Relaxed crystal structures

BaAl2Se4 (I422), relaxed in r2SCAN:
{"group": "I422", "cell": {"a": 8.126, "c": 6.183}, "sites": [["Ba", "2a", 0, 0, 0], ["Al", "4c", 0, 0.5, 0], ["Se", "8j", 0.1597, 0.6597, 0.25]]}

BaSr2O2(O2) (Immm), relaxed in r2SCAN:
{"group": "Immm", "cell": {"a": 3.898, "b": 5.193, "c": 12.171}, "sites": [["Ba", "2a", 0, 0, 0], ["Sr", "4i", 0, 0, 0.3095], ["O", "4j", 0.5, 0, 0.4392], ["O", "4j", 0.5, 0, 0.1738]]}

BaSr2S4 (Immm), relaxed in r2SCAN:
{"group": "Immm", "cell": {"a": 4.74, "b": 6.049, "c": 14.128}, "sites": [["Ba", "2a", 0, 0, 0], ["Sr", "4i", 0, 0, 0.3021], ["S", "4j", 0.5, 0, 0.4259], ["S", "4j", 0.5, 0, 0.169]]}

BaSn2S4 (Ama2), relaxed in r2SCAN:
{"group": "Ama2", "cell": {"a": 10.625, "b": 10.332, "c": 7.438}, "sites": [["Ba", "4a", 0, 0, 0], ["Sn", "4b", 0.25, 0.2891, -0.0149], ["Sn", "4b", 0.25, 0.1988, 0.4355], ["S", "8c", 0.0713, 0.2769, 0.1855], ["S", "4b", 0.25, 0.0924, 0.8162], ["S", "4b", 0.25, 0.471, 0.7828]]}

BaSn2S4 (C2), relaxed in r2SCAN:
{"group": "I2", "cell": {"a": 6.677, "b": 8.081, "c": 7.467, "beta": 86.77}, "sites": [["Ba", "2a", 0, 0, 0], ["Sn", "2a", 0, 0.4884, 0], ["Sn", "2b", 0, 0.3296, 0.5], ["S", "4c", 0.2193, 0.6603, 0.1717], ["S", "4c", 0.7871, 0.3121, 0.1853]]}

BaGe2S4 (C2), relaxed in r2SCAN:
{"group": "I2", "cell": {"a": 6.218, "b": 8.007, "c": 7.315, "beta": 86.78}, "sites": [["Ba", "2a", 0, 0, 0], ["Ge", "2a", 0, 0.4817, 0], ["Ge", "2b", 0, 0.3056, 0.5], ["S", "4c", 0.221, 0.6461, 0.1576], ["S", "4c", 0.7943, 0.3223, 0.1821]]}

BaGe2S4 (C2/m), relaxed in r2SCAN:
{"group": "C2/m", "cell": {"a": 10.284, "b": 9.846, "c": 4.677, "beta": 110.26}, "sites": [["Ba", "2d", 0, 0.5, 0.5], ["Ge", "4i", 0.0742, 0, 0.771], ["S", "4i", 0.2917, 0, 0.8386], ["S", "4g", 0, 0.1716, 0]]}

BaGa2Se4 (I422), relaxed in r2SCAN:
{"group": "I422", "cell": {"a": 8.081, "c": 6.272}, "sites": [["Ba", "2a", 0, 0, 0], ["Ga", "4c", 0, 0.5, 0], ["Se", "8j", 0.1617, 0.6617, 0.25]]}
